Relaxed crystal structures

Ti2Au3C (P63/mmc), relaxed in r2SCAN:
{"group": "P6_3/mmc", "cell": {"a": 3.068, "c": 22.439}, "sites": [["Ti", "4f", "1/3", "2/3", 0.5513], ["Au", "4f", "1/3", "2/3", 0.1464], ["Au", "2b", 0, 0, 0.25], ["C", "2a", 0, 0, 0]]}

Ti4Au5C3 (P63/mmc), relaxed in r2SCAN:
{"group": "P6_3/mmc", "cell": {"a": 3.066, "c": 41.283}, "sites": [["Ti", "4f", "1/3", "2/3", 0.5291], ["Ti", "4e", 0, 0, 0.0877], ["Au", "4f", "1/3", "2/3", 0.6397], ["Au", "4f", "1/3", "2/3", 0.1955], ["Au", "2b", 0, 0, 0.25], ["C", "2a", 0, 0, 0], ["C", "4f", "1/3", "2/3", 0.0617]]}

Ti4SnC3 (P63/mmc), relaxed in r2SCAN:
{"group": "P6_3/mmc", "cell": {"a": 3.122, "c": 23.653}, "sites": [["Ti", "4f", "1/3", "2/3", 0.5502], ["Ti", "4e", 0, 0, 0.1508], ["Sn", "2d", "1/3", "2/3", 0.75], ["C", "2a", 0, 0, 0], ["C", "4f", "1/3", "2/3", 0.1068]]}

Ti2Mo2SnC3 (P63/mmc), relaxed in r2SCAN:
{"group": "P6_3/mmc", "cell": {"a": 3.079, "c": 23.931}, "sites": [["Ti", "4f", "1/3", "2/3", 0.5518], ["Mo", "4e", 0, 0, 0.1527], ["Sn", "2d", "1/3", "2/3", 0.75], ["C", "2a", 0, 0, 0], ["C", "4f", "1/3", "2/3", 0.1052]]}

Ti2V2SnC3 (P63/mmc), relaxed in r2SCAN:
{"group": "P6_3/mmc", "cell": {"a": 3.066, "c": 23.174}, "sites": [["Ti", "4f", "1/3", "2/3", 0.5521], ["V", "4e", 0, 0, 0.1522], ["Sn", "2d", "1/3", "2/3", 0.75], ["C", "2a", 0, 0, 0], ["C", "4f", "1/3", "2/3", 0.1099]]}

Ti2Mo2GeC3 (P63/mmc), relaxed in r2SCAN:
{"group": "P6_3/mmc", "cell": {"a": 3.051, "c": 22.963}, "sites": [["Ti", "4f", "1/3", "2/3", 0.5545], ["Mo", "4e", 0, 0, 0.161], ["Ge", "2d", "1/3", "2/3", 0.75], ["C", "2a", 0, 0, 0], ["C", "4f", "1/3", "2/3", 0.1099]]}

Ti2Mo2GeC3 (P63/mmc), relaxed in r2SCAN:
{"group": "P6_3/mmc", "cell": {"a": 3.059, "c": 22.669}, "sites": [["Ti", "4f", "1/3", "2/3", 0.5552], ["Mo", "4e", 0, 0, 0.164], ["Ge", "2c", "1/3", "2/3", 0.25], ["C", "2a", 0, 0, 0], ["C", "4f", "1/3", "2/3", 0.1112]]}

Ti3Mo2GeC4 (P63/mmc), relaxed in r2SCAN:
{"group": "P6_3/mmc", "cell": {"a": 3.057, "c": 27.898}, "sites": [["Ti", "2a", 0, 0, 0], ["Ti", "4f", "1/3", "2/3", 0.0895], ["Mo", "4f", "1/3", "2/3", 0.6769], ["Ge", "2c", "1/3", "2/3", 0.25], ["C", "4f", "1/3", "2/3", 0.545], ["C", "4e", 0, 0, 0.1352]]}

Ti3Mo2GeC4 (P63/mmc), relaxed in PBEsol:
{"group": "P6_3/mmc", "cell": {"a": 3.029, "c": 27.837}, "sites": [["Ti", "2a", 0, 0, 0], ["Ti", "4f", "1/3", "2/3", 0.0892], ["Mo", "4f", "1/3", "2/3", 0.6764], ["Ge", "2c", "1/3", "2/3", 0.25], ["C", "4f", "1/3", "2/3", 0.5448], ["C", "4e", 0, 0, 0.1345]]}

Ti3Mo2SiC4 (P63/mmc), relaxed in r2SCAN:
{"group": "P6_3/mmc", "cell": {"a": 3.057, "c": 27.386}, "sites": [["Ti", "2a", 0, 0, 0], ["Ti", "4f", "1/3", "2/3", 0.0913], ["Mo", "4f", "1/3", "2/3", 0.6811], ["Si", "2c", "1/3", "2/3", 0.25], ["C", "4f", "1/3", "2/3", 0.5458], ["C", "4e", 0, 0, 0.1377]]}

Ti4V2Au5C5 (P63/mmc), relaxed in r2SCAN:
{"group": "P6_3/mmc", "cell": {"a": 3.018, "c": 51.272}, "sites": [["V", "4f", "1/3", "2/3", 0.5235], ["Ti", "4e", 0, 0, 0.0699], ["Ti", "4f", "1/3", "2/3", 0.1171], ["Au", "4e", 0, 0, 0.1595], ["Au", "4f", "1/3", "2/3", 0.7053], ["Au", "2c", "1/3", "2/3", 0.25], ["C", "2a", 0, 0, 0], ["C", "4f", "1/3", "2/3", 0.0457], ["C", "4f", "1/3", "2/3", 0.5959]]}

Ti4Au5C3 (P-3m1), relaxed in r2SCAN:
{"group": "P-3m1", "cell": {"a": 3.07, "c": 20.575}, "sites": [["Ti", "2d", "1/3", "2/3", 0.9416], ["Ti", "2c", 0, 0, 0.1758], ["Au", "2d", "1/3", "2/3", 0.72], ["Au", "2d", "1/3", "2/3", 0.3919], ["Au", "1b", 0, 0, 0.5], ["C", "1a", 0, 0, 0], ["C", "2d", "1/3", "2/3", 0.1238]]}

Ti4Au5C3 (Pmmn), relaxed in r2SCAN:
{"group": "Pmmn", "origin": 2, "cell": {"a": 3.035, "b": 4.246, "c": 25.992}, "sites": [["Ti", "2a", 0.25, 0.25, 0.0282], ["Ti", "2a", 0.25, 0.25, 0.9123], ["Ti", "2a", 0.25, 0.25, 0.1425], ["Ti", "2a", 0.25, 0.25, 0.7947], ["Au", "2a", 0.25, 0.25, 0.2526], ["Au", "2a", 0.25, 0.25, 0.6898], ["Au", "2a", 0.25, 0.25, 0.3635], ["Au", "2a", 0.25, 0.25, 0.58], ["Au", "2a", 0.25, 0.25, 0.4717], ["C", "2b", 0.25, 0.75, 0.0299], ["C", "2b", 0.25, 0.75, 0.9103], ["C", "2b", 0.25, 0.75, 0.1512]]}
